CaMgPH (R-3m)

CaMgPH was built from CaZnPH (R-3m; itself a constructed crystal) by replacing Zn by Mg.

The geometry is from r2SCAN (our DFT code, 500 eV cutoff) under symmetry constraints. Single-point runs followed with RPA@r2SCAN (VASP). Values from the hybrid HSE06 (our DFT code) and PBEsol (our DFT code) follow a separate relaxation.

Computing times, on virtual CPUs of a shared AMD EPYC server
Method | k-points | One run
r2SCAN (our DFT code) | 11×11×11 | 92 s on 1 CPU
PBEsol (our DFT code) | 11×11×11 | 58 s on 1 CPU
r2SCAN (our DFT code, second run) | 11×11×11 | 57 s on 1 CPU
HSE06 (our DFT code) | 10×10×10 | 38 s on 16 CPUs
RPA@r2SCAN (VASP) | n/a | not given
One run is the wall time to compute the 8-atom cell from scratch, at fixed geometry with those k-points, plus any analysis of its bands, orbitals and charges, which differs between methods. The RPA's time for a cell covers about twenty starts of its program, on the primitive cell and several k-meshes, which count as one run.

The formation energy's elemental references include orthorhombic P. The RPA's numerical error is about 5 meV per atom in a crystal with a clear gap and 15 in one without, or at times three times that, so it doesn't resolve smaller differences.

Property | r2SCAN | HSE06 | PBEsol | RPA@r2SCAN
Band gap (eV) | 1.64 | 2.05 | 1.06 | n/a
Formation energy (eV/atom) | −0.942 | −0.879 | −0.811 | −0.924
Volume per atom (Å³) | 18.54 | 18.54 | 18.08 | n/a
Bulk modulus (GPa) | n/a | n/a | 53 | n/a
Harmonic-mean electron mass (m_e) | 0.509 | n/a | 0.487 | n/a
Harmonic-mean hole mass (m_e) | 0.43 | n/a | 0.36 | n/a

In r2SCAN the gap is indirect; the valence edge is mainly P p and H s; the conduction edge is mainly Ca d.

At 0 K, r2SCAN finds no imaginary vibration at the zone centre.

data_CaMgPH
_symmetry_space_group_name_H-M 'R-3m'
_symmetry_Int_Tables_number 166
_cell_length_a 4.196
_cell_length_b 4.196
_cell_length_c 29.179
_cell_angle_alpha 90
_cell_angle_beta 90
_cell_angle_gamma 120
loop_
_atom_site_label
_atom_site_fract_x
_atom_site_fract_y
_atom_site_fract_z
H1 0 0 0.1834
P1 0 0 0.395
Ca1 0 0 0
Ca2 0 0 0.5
Mg1 0 0 0.2484